Relaxed surfaces of Te5Th4 (I4/m)

Miller indices refer to the conventional cell with roughly a = 9.9 Å, c = 6.3 Å. A slab's termination, or an adsorbate's site, needn't be the most stable one. Unless it was free, the lattice is the bulk crystal's, which may come from another functional.

A (001) slab (20 Te and 16 Th atoms), relaxed in r2SCAN with the first 18 atoms held:
36
Lattice="9.8254 0 0 0 9.8254 0 0 0 25.0083" pbc="T T F"
Te 7.152 0.979 10.939
Th 4.05 1.849 10.939
Te 0.979 2.673 10.939
Th 7.977 4.05 10.939
Te 4.913 4.913 10.939
Th 1.849 5.776 10.939
Te 8.846 7.152 10.939
Th 5.776 7.977 10.939
Te 2.673 8.846 10.939
Te 0 0 14.069
Th 6.762 0.863 14.069
Te 3.934 2.239 14.069
Th 0.863 3.064 14.069
Te 7.586 3.934 14.069
Te 2.239 5.892 14.069
Th 8.963 6.762 14.069
Te 5.892 7.586 14.069
Th 3.064 8.963 14.069
Te 0 0 7.346
Te 3.935 2.082 7.613
Te 7.743 3.935 7.613
Te 2.082 5.891 7.613
Te 5.891 7.743 7.613
Th 6.798 0.931 7.989
Th 0.931 3.027 7.989
Th 8.894 6.798 7.989
Th 3.027 8.894 7.989
Th 3.981 1.885 17.02
Th 7.94 3.981 17.02
Th 1.885 5.844 17.02
Th 5.844 7.94 17.02
Te 6.995 0.978 17.396
Te 0.978 2.831 17.396
Te 8.847 6.995 17.396
Te 2.831 8.847 17.396
Te 4.913 4.913 17.663

A (310) slab (20 Te and 16 Th atoms), relaxed in r2SCAN:
36
Lattice="6.2588 0 0 3.1294 15.5354 0 0 0 25.4638" pbc="T T F"
Te 3.129 12.411 7.467
Te 6.259 9.282 7.587
Te 3.129 0.03 7.742
Te 3.129 6.23 7.883
Te 6.259 3.029 7.982
Th 3.129 9.358 8.218
Th 6.259 12.392 8.336
Th 3.129 3.205 8.381
Th 3.129 15.38 8.433
Th 6.259 9.5 10.81
Th 3.129 12.415 10.779
Te 6.259 6.302 10.942
Th 3.129 6.006 11.043
Th 6.259 3.17 11.231
Te 3.129 9.254 11.306
Te 3.129 2.77 11.358
Te 6.259 12.672 11.419
Te 3.129 15.519 11.436
Te 6.259 9.338 14.027
Te 3.129 12.185 14.044
Te 3.129 6.551 14.106
Te 3.129 0.067 14.158
Th 6.259 6.152 14.232
Th 3.129 3.315 14.421
Te 6.259 3.019 14.522
Th 6.259 12.441 14.685
Th 3.129 15.356 14.654
Th 6.259 9.477 17.031
Th 3.129 6.117 17.083
Th 3.129 12.465 17.128
Th 6.259 15.499 17.246
Te 6.259 6.292 17.482
Te 3.129 3.091 17.58
Te 3.129 9.291 17.722
Te 6.259 0.039 17.877
Te 6.259 12.446 17.997

A (100) slab (15 Te and 12 Th atoms), relaxed in r2SCAN:
27
Lattice="6.2588 0 0 0 9.8254 0 0 0 29.9242" pbc="T T F"
Te 0 5.738 7.816
Th 3.129 5.489 8.546
Te 3.129 2.456 8.931
Th 0 2.96 9.442
Te 0 9.758 10.067
Th 0 6.754 10.896
Te 3.129 7.226 11.031
Th 3.129 4.04 11.807
Te 0 3.95 12.392
Te 3.129 0.985 12.763
Th 0 0.831 13.138
Te 0 7.565 13.964
Th 3.129 7.943 14.083
Te 3.129 4.913 14.962
Th 3.129 1.883 15.841
Te 0 2.26 15.96
Th 0 8.994 16.787
Te 3.129 8.841 17.161
Te 0 5.876 17.532
Th 3.129 5.786 18.118
Te 3.129 2.599 18.893
Th 0 3.071 19.028
Te 0 0.067 19.857
Th 0 6.866 20.482
Te 3.129 7.37 20.993
Th 3.129 4.336 21.378
Te 0 4.088 22.108

A (110) slab (20 Te and 16 Th atoms), relaxed in r2SCAN:
36
Lattice="7.6199 0 0 2.479 11.4133 0 0 0 29.5153" pbc="T T F"
Te 0.103 0.034 7.862
Te 1.15 3.999 8.861
Te 6.283 9.632 8.966
Th 2.405 1.084 9.514
Th 7.693 6.88 9.668
Te 2.834 8.016 10.166
Te 5.204 2.375 10.267
Th 8.828 10.762 10.489
Th 3.445 4.979 10.795
Th 7.736 3.459 11.903
Th 5.136 9.17 11.944
Te 6.08 6.149 12.227
Te 1.078 0.472 12.297
Th 8.922 7.42 13.02
Th 3.812 1.743 13.153
Te 7.688 10.327 13.501
Te 2.589 4.598 13.702
Te 6.352 2.853 14.757
Te 3.746 8.561 14.758
Te 7.51 6.815 15.813
Te 2.411 1.087 16.014
Th 6.287 9.67 16.363
Th 1.177 3.993 16.495
Te 9.02 10.941 17.219
Te 4.019 5.264 17.289
Th 4.963 2.243 17.572
Th 2.363 7.955 17.612
Th 6.654 6.434 18.72
Th 1.271 0.652 19.026
Te 4.895 9.038 19.249
Te 7.265 3.397 19.349
Th 2.406 4.534 19.847
Th 7.694 10.33 20.001
Te 3.816 1.781 20.549
Te 8.949 7.414 20.654
Te 9.996 11.38 21.654

A (103) slab (30 Te and 24 Th atoms), relaxed in r2SCAN with the first 20 atoms held:
54
Lattice="9.8254 0 0 -4.9127 15.0667 0 0 0 27.4579" pbc="T T F"
Te 7.152 1.608 11.485
Te -2.239 14.759 11.892
Th 0.863 13.908 12.072
Te 3.934 13.102 12.243
Th -3.064 11.755 12.529
Te 0 10.911 12.709
Th 3.064 10.067 12.888
Te 5.892 8.721 13.174
Th -0.863 7.914 13.345
Te 2.239 7.063 13.526
Te 7.586 5.148 13.932
Th 0.863 4.297 14.113
Te 3.934 3.491 14.284
Th 6.762 2.144 14.57
Te 0 1.3 14.749
Th 3.064 0.456 14.929
Te 0.979 14.176 15.214
Th 4.05 13.37 15.386
Te -2.673 12.519 15.566
Te 2.673 10.603 15.973
Te 8.23 3.678 7.745
Te 4.249 2.01 7.755
Te 5.002 14.77 8.181
Th 1.292 2.58 8.374
Th 6.977 0.892 8.597
Te 1.091 12.957 8.888
Th -1.736 14.309 8.967
Te -2.702 11.225 9.28
Th 4.073 11.99 9.492
Te 2.894 9.134 9.695
Te -0.86 7.514 10.081
Th 5.964 8.472 10.203
Te 4.997 5.455 10.306
Th 1.937 6.209 10.617
Th 8.024 4.579 10.798
Th 4.038 2.445 11.024
Te 0.965 3.189 11.275
Te -0.965 9.022 16.183
Th 5.788 9.766 16.434
Th 1.801 7.632 16.66
Th -1.937 6.002 16.841
Te 4.828 6.756 17.152
Th 3.861 3.739 17.255
Te 0.86 4.697 17.377
Te 6.931 3.077 17.763
Th 5.753 0.221 17.966
Te 2.702 0.986 18.178
Th -3.176 12.969 18.491
Te 3.822 14.321 18.569
Th 2.848 11.319 18.861
Th -1.292 9.631 19.084
Te -0.09 12.508 19.277
Te 1.596 8.533 19.713
Te 5.576 10.201 19.703

A (101) slab (15 Te and 12 Th atoms), relaxed in r2SCAN:
27
Lattice="7.6199 0 0 1.2852 7.5107 0 0 0 30.4043" pbc="T T F"
Te 7.598 4.193 7.818
Te 3.585 2.101 8.463
Th 6.164 6.813 8.727
Th 2.616 4.834 9.552
Te 7.648 0.186 9.702
Th 6.086 2.883 10.308
Te 5.224 5.704 11.338
Th 2.602 1.042 11.397
Te 1.069 3.833 12.011
Te 5.222 1.583 13.097
Th 3.724 4.379 13.661
Te 2.341 7.204 13.878
Th 7.787 2.554 14.772
Te 6.335 5.343 15.202
Th 3.597 0.62 15.632
Te 2.708 3.481 16.526
Th 1.326 6.306 16.744
Te 6.162 1.591 17.307
Te 3.98 6.852 18.394
Th 1.163 2.133 19.007
Te 7.445 4.982 19.066
Th 5.298 0.291 20.097
Te 3.736 2.989 20.702
Th 2.434 5.851 20.852
Th 6.505 3.872 21.677
Te 7.799 1.074 21.941
Te 5.072 6.493 22.586

A (130) slab (20 Te and 16 Th atoms), relaxed in r2SCAN with the first 17 atoms held:
36
Lattice="6.2588 0 0 3.1294 15.5354 0 0 0 29.8094" pbc="T T F"
Th 3.129 4.427 12.271
Te 6.259 4.44 12.678
Te 6.259 8.441 13.13
Th 3.129 8.848 13.117
Th 3.129 12.902 13.585
Te 6.259 13.309 13.572
Te 3.129 1.774 14.024
Th 6.259 1.788 14.431
Te 3.129 6.214 14.905
Th 6.259 10.641 15.378
Te 3.129 10.654 15.785
Te 3.129 14.655 16.237
Th 6.259 15.062 16.224
Th 3.129 3.58 16.692
Te 6.259 3.988 16.679
Te 6.259 7.988 17.131
Th 3.129 8.002 17.538
Te 6.259 4.764 7.869
Th 3.129 4.763 8.66
Te 6.259 9.336 8.814
Te 3.129 2.007 9.983
Th 6.259 2.582 10.228
Th 6.259 6.751 10.42
Te 3.129 7.183 10.481
Te 3.129 11.236 10.924
Th 6.259 10.974 11.369
Te 3.129 15.48 11.827
Te 6.259 12.47 17.984
Th 6.259 1.357 18.219
Te 3.129 1.217 18.928
Th 6.259 5.916 19.299
Te 3.129 5.199 19.41
Th 6.259 9.822 19.603
Te 3.129 10.434 19.838
Th 3.129 7.681 21.163
Te 6.259 7.651 22

A (112) slab (40 Te and 32 Th atoms), relaxed in r2SCAN with the first 26 atoms held:
72
Lattice="13.8953 0 0 0 15.2398 0 0 0 27.0333" pbc="T T F"
Te 1.198 6.55 11.724
Te 1.198 14.17 11.724
Th 8.504 6.373 11.804
Th 8.504 13.993 11.804
Th 12.339 5.102 12.376
Th 12.339 12.722 12.376
Te 5.75 4.925 12.456
Te 5.75 12.545 12.456
Th 2.777 3.989 12.878
Th 2.777 11.609 12.878
Te 9.53 3.663 13.025
Te 9.53 11.283 13.025
Te 0 2.57 13.517
Te 0 10.19 13.517
Te 4.365 1.478 14.009
Te 4.365 9.098 14.009
Th 11.119 1.151 14.156
Th 11.119 8.771 14.156
Te 8.146 0.216 14.577
Te 8.146 7.835 14.577
Th 1.556 0.039 14.657
Th 1.556 7.659 14.657
Th 5.391 6.387 15.23
Th 5.391 14.007 15.23
Te 12.697 6.211 15.309
Te 12.697 13.83 15.309
Te 13.686 14.467 7.222
Te 8.097 4.133 7.34
Te 4.039 6.286 8.22
Te 4.171 13.831 8.301
Te 8.283 12.731 8.746
Th 9.83 6.274 8.831
Th 11.268 13.606 8.831
Te 12.368 4.337 9.141
Th 1.378 12.689 9.111
Th 1.577 4.846 9.34
Th 5.886 4.061 9.522
Te 12.654 10.972 9.528
Th 5.568 11.434 9.692
Te 3.086 2.381 9.968
Th 9.563 3.126 10.009
Te 7.008 8.57 9.981
Te 2.752 10.024 9.994
Th 9.701 10.245 10.171
Te 6.996 1.245 10.456
Te 11.243 0.383 11.103
Th 4.164 7.445 11.238
Te 11.347 7.785 11.166
Th 4.218 15.024 11.296
Th 9.677 12.977 15.737
Th 9.732 5.316 15.795
Te 2.548 4.976 15.867
Te 2.652 12.378 15.93
Te 6.899 11.516 16.577
Th 4.194 2.515 16.862
Te 11.143 2.737 17.04
Th 4.332 9.635 17.025
Te 6.888 4.191 17.052
Te 10.809 10.38 17.065
Th 8.328 1.327 17.341
Te 1.242 1.789 17.505
Th 8.009 8.7 17.511
Th 12.318 7.915 17.693
Th 12.517 0.072 17.922
Te 1.527 8.423 17.892
Th 4.065 6.487 18.202
Th 2.628 14.394 18.202
Te 5.612 0.03 18.287
Te 9.724 14.169 18.732
Te 9.857 6.474 18.813
Te 5.798 8.628 19.694
Te 0.209 13.533 19.812
